Relaxed structures from a DFT study of the aqueous equilibrium [Ni(NO3)(H2O)5]⁺ + NO3⁻ ⇌ [Ni(NO3)2(H2O)4] + H2O; ligand, in any protonation state: nitrate

They can include metastable forms and fragments. Learned potentials proposed many of the starting structures.

A dissolved species (8 H, 2 N, 1 Ni and 10 O atoms, triplet), relaxed in B3LYP-D4 in a continuum of water:
21
pbc="F F F"
Ni 0.213 -0.264 -0.103
O -1.783 0.205 0.318
N -2.524 -0.228 1.256
O -2.143 -1.179 1.969
O -3.621 0.308 1.438
O 0.164 1.341 -1.44
N -0.062 2.569 -1.188
O -0.289 3.332 -2.129
O -0.045 2.979 -0.01
O 2.227 -0.555 -0.585
O -0.447 -1.418 -1.715
O 0.755 0.9 1.528
O 0.251 -1.993 1.034
H 2.44 -1.464 -0.851
H 2.519 0.002 -1.325
H -0.26 -1.021 -2.582
H -0.046 -2.302 -1.745
H 0.559 1.806 1.196
H 1.71 0.88 1.701
H 0.968 -1.996 1.688
H -0.586 -1.902 1.547

A dissolved species (6 H, 2 N, 1 Ni and 9 O atoms, triplet), relaxed in B3LYP-D4 in a continuum of water:
18
pbc="F F F"
Ni 0.277 -0.178 -0.083
O -0.948 -0.902 -1.68
N -0.876 -2.099 -1.263
O -0.177 -2.271 -0.217
O -1.441 -3.02 -1.827
O -2.238 1.787 0.152
N -2.362 0.842 0.955
O -1.414 0.001 1.1
O -3.386 0.695 1.626
O 0.377 1.809 -0.574
O 1.979 -0.547 -1.211
O 1.39 -0.116 1.648
H -0.53 2.127 -0.365
H 0.982 2.326 -0.017
H 2.51 -1.297 -0.895
H 2.595 0.203 -1.264
H 0.978 0.388 2.369
H 2.283 0.253 1.548

A dissolved species (4 H, 2 N, 1 Ni and 8 O atoms, triplet), relaxed in B3LYP-D4 in a continuum of water:
15
pbc="F F F"
Ni -0.003 0.019 -0.054
O 1.778 -1.116 -0.095
N 1.233 -2.094 0.51
O 1.835 -3.116 0.773
O 0.011 -1.921 0.816
O 0.135 0.967 1.845
N -1.103 1.253 1.836
O -1.737 0.861 0.804
O -1.642 1.857 2.742
O 0.61 1.712 -1.027
O -0.769 -0.697 -1.811
H -0.08 2.138 -1.563
H 0.942 2.409 -0.436
H -0.159 -0.644 -2.566
H -1.052 -1.626 -1.773

A dissolved species (8 H, 2 N, 1 Ni and 10 O atoms, triplet), relaxed in B3LYP-D4 in a continuum of water:
21
pbc="F F F"
Ni -0.208 0.11 -0.076
O -0.342 -1.969 0.138
N -0.366 -2.639 1.219
O -0.534 -2.058 2.312
O -0.223 -3.863 1.161
O 0.746 -0.348 -1.883
N 1.783 0.239 -2.334
O 2.281 1.189 -1.694
O 2.27 -0.149 -3.398
O -1.146 0.506 1.73
O -2.015 0.015 -1.115
O -0.092 2.148 -0.496
O 1.624 0.118 0.924
H -0.12 2.701 0.302
H 2.261 0.615 0.379
H -2.502 0.855 -1.124
H -2.096 0.684 1.631
H 1.597 0.575 1.78
H -1.08 -0.37 2.178
H 0.796 2.281 -0.881
H -2.635 -0.64 -0.754

A dissolved species (8 H, 2 N, 1 Ni and 10 O atoms, triplet), relaxed in B3LYP-D4 in a continuum of water:
21
pbc="F F F"
Ni -0.378 -0.105 -0.123
O 0.442 1.546 -1.116
N 1.431 1.573 -1.916
O 1.657 2.613 -2.542
O 2.152 0.565 -2.054
O 0.068 0.86 1.685
N 0.934 0.552 2.565
O 0.964 1.199 3.616
O 1.733 -0.384 2.359
O -1.368 -1.615 0.931
O 1.334 -1.24 -0.185
O -0.939 -0.928 -1.959
O -2.166 0.97 -0.127
H -1.524 -1.38 1.861
H -0.855 -2.439 0.963
H 1.726 -1.07 0.702
H 1.887 -0.749 -0.833
H -1.897 -1.068 -2.043
H -0.537 -1.794 -2.135
H -2.608 0.997 0.738
H -2.057 1.9 -0.386

A dissolved species with 12 outer waters (32 H, 2 N, 1 Ni and 22 O atoms, triplet), relaxed in B3LYP-D4 in a continuum of water:
57
pbc="F F F"
Ni 0.627 0.201 0.654
O 1.295 -1.118 2.152
N 0.614 -1.933 2.838
O -0.57 -1.663 3.135
O 1.145 -2.986 3.211
O 2.389 -0.592 -0.348
N 2.669 -0.476 -1.577
O 2.335 0.573 -2.188
O 3.273 -1.379 -2.153
O -0.995 0.762 1.83
O -0.387 -1.259 -0.356
O 0.067 1.496 -0.852
O 1.895 1.598 1.526
H 0.001 2.442 -0.565
H 2.394 2.094 0.827
H -1.188 -0.974 -0.859
H -1.852 0.869 1.306
H 1.381 2.271 2.023
H -1.114 -0.005 2.428
H 0.784 1.448 -1.511
H -0.577 -2.174 -0.011
O 1.413 -5.064 -0.249
H 2.062 -4.41 0.114
H 1.593 -5.888 0.228
O 3.271 2.774 -0.506
H 2.997 2.161 -1.214
H 2.904 3.633 -0.768
O -0.962 -3.777 0.296
H -0.142 -4.314 0.177
H -1.299 -3.97 1.198
O -0.067 3.175 2.653
H -0.575 2.333 2.569
H -0.284 3.556 3.516
O 0.808 0.226 -4.555
H 0.77 -0.722 -4.755
H 1.413 0.296 -3.788
O -3.193 1.107 0.44
H -3.186 2.051 0.148
H -3.048 0.582 -0.381
O 3.079 -3.168 0.826
H 2.669 -3.093 1.706
H 2.877 -2.311 0.4
O -1.662 1.155 -3.786
H -0.768 0.829 -4.06
H -1.5 2.031 -3.403
O -1.99 -4.105 2.893
H -1.612 -3.247 3.171
H -2.949 -3.963 2.879
O -2.556 -0.407 -1.771
H -2.252 0.15 -2.538
H -3.174 -1.058 -2.135
O -0.347 4 0.083
H 0.197 4.76 -0.173
H -0.22 3.88 1.056
O -3.067 3.765 -0.305
H -3.285 3.902 -1.24
H -2.099 3.939 -0.237
